Relaxed structures from a DFT study of CH2CHCHCH adsorbed on Al-terminated θ-CuAl2(001)

They can include metastable forms and reference structures, such as a clean host or a free molecule. Learned potentials proposed many of the starting structures, and made any amorphous part.

A slab (Al64C4Cu24H5), relaxed in rev-vdW-DF2 with the first 48 atoms held:
97
Lattice="12.0884 0 0 0 12.0884 0 0 0 25" pbc="T T F"
Al 3.979 0.957 6
Al 10.023 0.957 6
Al 0.957 2.065 6
Al 7.001 2.065 6
Al 5.088 3.979 6
Al 11.132 3.979 6
Al 2.065 5.088 6
Al 8.11 5.088 6
Al 3.979 7.001 6
Al 10.023 7.001 6
Al 0.957 8.11 6
Al 7.001 8.11 6
Al 5.088 10.023 6
Al 11.132 10.023 6
Al 2.065 11.132 6
Al 8.11 11.132 6
Cu 0 0 7.218
Cu 6.044 0 7.218
Cu 3.022 3.022 7.218
Cu 9.066 3.022 7.218
Cu 0 6.044 7.218
Cu 6.044 6.044 7.218
Cu 3.022 9.066 7.218
Cu 9.066 9.066 7.218
Al 2.065 0.957 8.435
Al 8.11 0.957 8.435
Al 5.088 2.065 8.435
Al 11.132 2.065 8.435
Al 0.957 3.979 8.435
Al 7.001 3.979 8.435
Al 3.979 5.088 8.435
Al 10.023 5.088 8.435
Al 2.065 7.001 8.435
Al 8.11 7.001 8.435
Al 5.088 8.11 8.435
Al 11.132 8.11 8.435
Al 0.957 10.023 8.435
Al 7.001 10.023 8.435
Al 3.979 11.132 8.435
Al 10.023 11.132 8.435
Cu 0 0 9.653
Cu 6.044 0 9.653
Cu 3.022 3.022 9.653
Cu 9.066 3.022 9.653
Cu 0 6.044 9.653
Cu 6.044 6.044 9.653
Cu 3.022 9.066 9.653
Cu 9.066 9.066 9.653
Al 0.922 2.096 10.748
Al 10.007 0.95 10.809
Al 6.974 2.069 10.789
Al 5.077 3.958 10.797
Al 11.112 3.991 10.816
Al 2.085 5.115 10.808
Al 3.971 7.007 10.827
Al 10.014 6.996 10.839
Al 0.955 8.146 10.807
Al 6.988 8.11 10.817
Al 5.089 10.015 10.805
Al 11.151 10.026 10.811
Al 8.136 11.139 10.799
Al 3.977 0.961 10.875
Al 8.096 5.082 10.868
Al 2.069 11.16 10.923
Cu 0 0.007 12.133
Cu 3.015 3.013 12.122
Cu 8.998 3.034 12.146
Cu 6.036 5.999 12.147
Cu 12.08 6.082 12.12
Cu 9.077 9.06 12.121
Cu 6.08 12.076 12.064
Cu 3.01 9.121 12.156
Al 11.283 8.275 13.046
Al 8.12 0.917 13.113
Al 11.084 2.131 13.081
Al 6.702 3.702 13.066
Al 0.904 4.02 13.074
Al 3.924 5.118 13.111
Al 9.989 5.129 13.126
Al 2.083 7.012 13.116
Al 8.128 6.972 13.118
Al 5.117 8.129 13.112
Al 6.979 9.992 13.087
Al 10 11.146 13.118
Al 4.034 11.155 13.133
Al 1.678 1.334 13.297
Al 1.025 10.153 13.425
Al 4.854 1.777 13.451
C 3.91 0.414 14.645
C 2.573 0.84 15.198
H 4.588 0.029 15.437
C 1.551 10.627 15.442
H 2.527 10.129 15.503
H 2.495 1.847 15.642
C 1.567 12.041 15.614
H 0.663 0.416 16.033
H 0.775 10.107 16.015

A slab (Al64C4Cu24H5), relaxed in rev-vdW-DF2 with the first 48 atoms held:
97
Lattice="12.0884 0 0 0 12.0884 0 0 0 25" pbc="T T F"
Al 3.979 0.957 6
Al 10.023 0.957 6
Al 0.957 2.065 6
Al 7.001 2.065 6
Al 5.088 3.979 6
Al 11.132 3.979 6
Al 2.065 5.088 6
Al 8.11 5.088 6
Al 3.979 7.001 6
Al 10.023 7.001 6
Al 0.957 8.11 6
Al 7.001 8.11 6
Al 5.088 10.023 6
Al 11.132 10.023 6
Al 2.065 11.132 6
Al 8.11 11.132 6
Cu 0 0 7.218
Cu 6.044 0 7.218
Cu 3.022 3.022 7.218
Cu 9.066 3.022 7.218
Cu 0 6.044 7.218
Cu 6.044 6.044 7.218
Cu 3.022 9.066 7.218
Cu 9.066 9.066 7.218
Al 2.065 0.957 8.435
Al 8.11 0.957 8.435
Al 5.088 2.065 8.435
Al 11.132 2.065 8.435
Al 0.957 3.979 8.435
Al 7.001 3.979 8.435
Al 3.979 5.088 8.435
Al 10.023 5.088 8.435
Al 2.065 7.001 8.435
Al 8.11 7.001 8.435
Al 5.088 8.11 8.435
Al 11.132 8.11 8.435
Al 0.957 10.023 8.435
Al 7.001 10.023 8.435
Al 3.979 11.132 8.435
Al 10.023 11.132 8.435
Cu 0 0 9.653
Cu 6.044 0 9.653
Cu 3.022 3.022 9.653
Cu 9.066 3.022 9.653
Cu 0 6.044 9.653
Cu 6.044 6.044 9.653
Cu 3.022 9.066 9.653
Cu 9.066 9.066 9.653
Al 3.96 0.905 10.762
Al 10.014 0.963 10.834
Al 7.035 2.04 10.814
Al 5.118 3.942 10.815
Al 11.153 3.964 10.813
Al 2.089 5.112 10.795
Al 8.123 5.1 10.821
Al 3.984 7.02 10.836
Al 10.005 7.001 10.814
Al 0.957 8.141 10.822
Al 6.971 8.144 10.785
Al 11.141 10.043 10.84
Al 2.061 11.124 10.79
Al 8.133 11.154 10.82
Al 0.974 2.046 10.869
Al 5.072 10.047 10.877
Cu 3.027 2.982 12.123
Cu 9.075 3.015 12.149
Cu 6.034 6.021 12.126
Cu 0 6.068 12.109
Cu 9.093 9.1 12.105
Cu 6.075 12.056 12.066
Cu 12.086 0.022 12.178
Cu 3.062 9.13 12.19
Al 2.327 0.674 13.039
Al 5.099 2.057 13.037
Al 11.239 2.2 13.081
Al 1.001 4.033 13.131
Al 6.968 3.956 13.1
Al 3.912 5.114 13.08
Al 9.975 5.168 13.083
Al 2.085 7.004 13.103
Al 8.102 7.027 13.109
Al 5.18 8.146 13.069
Al 11.165 8.154 13.104
Al 0.938 10.008 13.131
Al 9.895 11.294 13.069
Al 7.061 9.965 13.153
Al 7.784 1.236 13.357
Al 4.352 11.019 13.561
C 8.645 12.01 14.566
C 7.917 10.83 15.15
H 9.327 0.368 15.317
H 5.481 0.343 15.376
C 5.353 11.338 15.407
H 8.578 10.014 15.481
C 6.597 10.593 15.532
H 6.467 9.6 15.982
H 4.643 11.057 16.199

A slab (Al64C4Cu24H5), relaxed in rev-vdW-DF2 with the first 48 atoms held:
97
Lattice="12.0884 0 0 0 12.0884 0 0 0 25" pbc="T T F"
Al 3.979 0.957 6
Al 10.023 0.957 6
Al 0.957 2.065 6
Al 7.001 2.065 6
Al 5.088 3.979 6
Al 11.132 3.979 6
Al 2.065 5.088 6
Al 8.11 5.088 6
Al 3.979 7.001 6
Al 10.023 7.001 6
Al 0.957 8.11 6
Al 7.001 8.11 6
Al 5.088 10.023 6
Al 11.132 10.023 6
Al 2.065 11.132 6
Al 8.11 11.132 6
Cu 0 0 7.218
Cu 6.044 0 7.218
Cu 3.022 3.022 7.218
Cu 9.066 3.022 7.218
Cu 0 6.044 7.218
Cu 6.044 6.044 7.218
Cu 3.022 9.066 7.218
Cu 9.066 9.066 7.218
Al 2.065 0.957 8.435
Al 8.11 0.957 8.435
Al 5.088 2.065 8.435
Al 11.132 2.065 8.435
Al 0.957 3.979 8.435
Al 7.001 3.979 8.435
Al 3.979 5.088 8.435
Al 10.023 5.088 8.435
Al 2.065 7.001 8.435
Al 8.11 7.001 8.435
Al 5.088 8.11 8.435
Al 11.132 8.11 8.435
Al 0.957 10.023 8.435
Al 7.001 10.023 8.435
Al 3.979 11.132 8.435
Al 10.023 11.132 8.435
Cu 0 0 9.653
Cu 6.044 0 9.653
Cu 3.022 3.022 9.653
Cu 9.066 3.022 9.653
Cu 0 6.044 9.653
Cu 6.044 6.044 9.653
Cu 3.022 9.066 9.653
Cu 9.066 9.066 9.653
Al 3.94 0.947 10.83
Al 0.966 2.065 10.794
Al 6.99 2.084 10.796
Al 5.083 3.976 10.831
Al 11.176 3.968 10.765
Al 8.138 5.107 10.814
Al 3.939 6.966 10.784
Al 10.031 7.012 10.812
Al 6.998 8.114 10.826
Al 5.099 9.999 10.808
Al 2.035 11.123 10.828
Al 8.125 11.158 10.81
Al 10.044 0.975 10.874
Al 2.031 5.065 10.877
Al 0.941 8.135 10.859
Al 11.151 10.022 10.857
Cu 9.122 3.026 12.124
Cu 6.064 6.03 12.13
Cu 0.014 6.061 12.081
Cu 3.02 9.069 12.092
Cu 9.064 9.09 12.132
Cu 6.015 12.083 12.112
Cu 12.069 0.01 12.181
Cu 2.992 3.044 12.175
Al 11.43 2.362 13.046
Al 3.909 5.213 13.043
Al 2.082 0.941 13.134
Al 8.053 1.003 13.136
Al 5.119 2.097 13.094
Al 7.006 3.926 13.092
Al 10.044 5.113 13.074
Al 8.169 6.963 13.103
Al 5.09 8.105 13.098
Al 6.933 9.982 13.089
Al 3.938 11.145 13.101
Al 9.893 11.245 13.083
Al 2.06 7.071 13.176
Al 11.063 8.104 13.152
Al 1.076 10.115 13.256
Al 1.166 4.312 13.581
C 0.235 8.816 14.564
C 1.136 7.695 15.066
H 11.608 6.337 15.23
C 0.609 6.423 15.366
H 11.814 9.378 15.37
H 2.098 7.956 15.539
C 1.267 5.176 15.603
H 2.316 5.21 15.919
H 0.673 4.443 16.163

A slab (Al64C4Cu24H5), relaxed in rev-vdW-DF2 with the first 48 atoms held:
97
Lattice="12.0884 0 0 0 12.0884 0 0 0 25" pbc="T T F"
Al 3.979 0.957 6
Al 10.023 0.957 6
Al 0.957 2.065 6
Al 7.001 2.065 6
Al 5.088 3.979 6
Al 11.132 3.979 6
Al 2.065 5.088 6
Al 8.11 5.088 6
Al 3.979 7.001 6
Al 10.023 7.001 6
Al 0.957 8.11 6
Al 7.001 8.11 6
Al 5.088 10.023 6
Al 11.132 10.023 6
Al 2.065 11.132 6
Al 8.11 11.132 6
Cu 0 0 7.218
Cu 6.044 0 7.218
Cu 3.022 3.022 7.218
Cu 9.066 3.022 7.218
Cu 0 6.044 7.218
Cu 6.044 6.044 7.218
Cu 3.022 9.066 7.218
Cu 9.066 9.066 7.218
Al 2.065 0.957 8.435
Al 8.11 0.957 8.435
Al 5.088 2.065 8.435
Al 11.132 2.065 8.435
Al 0.957 3.979 8.435
Al 7.001 3.979 8.435
Al 3.979 5.088 8.435
Al 10.023 5.088 8.435
Al 2.065 7.001 8.435
Al 8.11 7.001 8.435
Al 5.088 8.11 8.435
Al 11.132 8.11 8.435
Al 0.957 10.023 8.435
Al 7.001 10.023 8.435
Al 3.979 11.132 8.435
Al 10.023 11.132 8.435
Cu 0 0 9.653
Cu 6.044 0 9.653
Cu 3.022 3.022 9.653
Cu 9.066 3.022 9.653
Cu 0 6.044 9.653
Cu 6.044 6.044 9.653
Cu 3.022 9.066 9.653
Cu 9.066 9.066 9.653
Al 3.963 0.947 10.806
Al 10.002 0.939 10.797
Al 0.929 2.063 10.79
Al 6.973 2.091 10.814
Al 5.079 3.989 10.813
Al 11.12 3.967 10.809
Al 2.094 5.136 10.844
Al 8.093 5.112 10.833
Al 10.009 6.982 10.811
Al 0.993 8.075 10.835
Al 6.988 8.115 10.812
Al 5.104 9.994 10.841
Al 11.171 9.981 10.807
Al 2.08 11.135 10.814
Al 8.113 11.131 10.817
Al 3.988 7.037 10.922
Cu 6.052 0.013 12.12
Cu 2.998 3.029 12.104
Cu 9.039 3.045 12.122
Cu 0.022 6.024 12.13
Cu 3.047 9.069 12.132
Cu 9.103 9.064 12.109
Cu 0.006 12.061 12.115
Cu 6 6.079 12.164
Al 0.8 3.814 12.995
Al 6.98 9.959 13.044
Al 8.147 0.937 13.087
Al 2.067 0.952 13.106
Al 11.047 1.983 13.147
Al 5.085 2.097 13.103
Al 6.936 3.963 13.113
Al 3.916 5.108 13.091
Al 9.955 5.163 13.084
Al 8.092 7.03 13.139
Al 11.165 8.111 13.103
Al 0.947 9.992 13.111
Al 3.939 11.207 13.081
Al 9.996 11.165 13.081
Al 1.897 7.215 13.367
Al 5.09 8.127 13.392
C 2.751 5.878 14.591
H 1.957 5.119 14.754
H 3.535 8.587 15.302
C 4.559 8.168 15.375
C 3.687 5.871 15.72
H 5.21 8.905 15.866
C 4.561 6.865 16.039
H 3.701 4.961 16.331
H 5.292 6.679 16.832

A slab (Al64C4Cu24H5), relaxed in rev-vdW-DF2 with the first 48 atoms held:
97
Lattice="12.0884 0 0 0 12.0884 0 0 0 25" pbc="T T F"
Al 3.979 0.957 6
Al 10.023 0.957 6
Al 0.957 2.065 6
Al 7.001 2.065 6
Al 5.088 3.979 6
Al 11.132 3.979 6
Al 2.065 5.088 6
Al 8.11 5.088 6
Al 3.979 7.001 6
Al 10.023 7.001 6
Al 0.957 8.11 6
Al 7.001 8.11 6
Al 5.088 10.023 6
Al 11.132 10.023 6
Al 2.065 11.132 6
Al 8.11 11.132 6
Cu 0 0 7.218
Cu 6.044 0 7.218
Cu 3.022 3.022 7.218
Cu 9.066 3.022 7.218
Cu 0 6.044 7.218
Cu 6.044 6.044 7.218
Cu 3.022 9.066 7.218
Cu 9.066 9.066 7.218
Al 2.065 0.957 8.435
Al 8.11 0.957 8.435
Al 5.088 2.065 8.435
Al 11.132 2.065 8.435
Al 0.957 3.979 8.435
Al 7.001 3.979 8.435
Al 3.979 5.088 8.435
Al 10.023 5.088 8.435
Al 2.065 7.001 8.435
Al 8.11 7.001 8.435
Al 5.088 8.11 8.435
Al 11.132 8.11 8.435
Al 0.957 10.023 8.435
Al 7.001 10.023 8.435
Al 3.979 11.132 8.435
Al 10.023 11.132 8.435
Cu 0 0 9.653
Cu 6.044 0 9.653
Cu 3.022 3.022 9.653
Cu 9.066 3.022 9.653
Cu 0 6.044 9.653
Cu 6.044 6.044 9.653
Cu 3.022 9.066 9.653
Cu 9.066 9.066 9.653
Al 10.025 0.919 10.805
Al 3.987 0.962 10.808
Al 0.953 2.081 10.794
Al 11.138 3.941 10.777
Al 2.071 5.123 10.788
Al 8.113 5.095 10.815
Al 3.953 7.026 10.811
Al 10.028 7.005 10.801
Al 7.009 8.127 10.827
Al 5.104 10.008 10.809
Al 2.073 11.142 10.78
Al 8.145 11.114 10.798
Al 6.998 2.064 10.854
Al 5.094 3.991 10.864
Al 0.922 8.123 10.853
Al 11.152 10.029 10.925
Cu 12.046 5.992 12.046
Cu 0.03 0.013 12.105
Cu 6.089 0.004 12.123
Cu 9.043 2.971 12.123
Cu 3.047 3.096 12.13
Cu 5.988 6.062 12.153
Cu 9.162 9.04 12.181
Cu 2.948 9.085 12.171
Al 8.334 0.71 13.046
Al 2.141 1.041 13.078
Al 5.129 2.096 13.123
Al 11.15 2.087 13.101
Al 0.928 3.959 13.095
Al 6.965 3.962 13.126
Al 9.982 5.019 13.08
Al 3.704 5.383 13.068
Al 8.108 6.933 13.099
Al 5.141 8.211 13.091
Al 7.061 10.032 13.141
Al 4.028 11.193 13.084
Al 1.735 7.191 13.342
Al 10.848 7.692 13.421
Al 1.365 10.514 13.438
Al 10.255 10.965 13.459
C 0.161 7.707 14.855
H 0.331 6.724 15.328
C 0.491 10.166 15.337
C 11.109 10.595 15.256
C 0.805 8.775 15.491
H 10.481 9.874 15.813
H 11.011 11.565 15.775
H 1.101 10.799 15.997
H 1.676 8.547 16.126
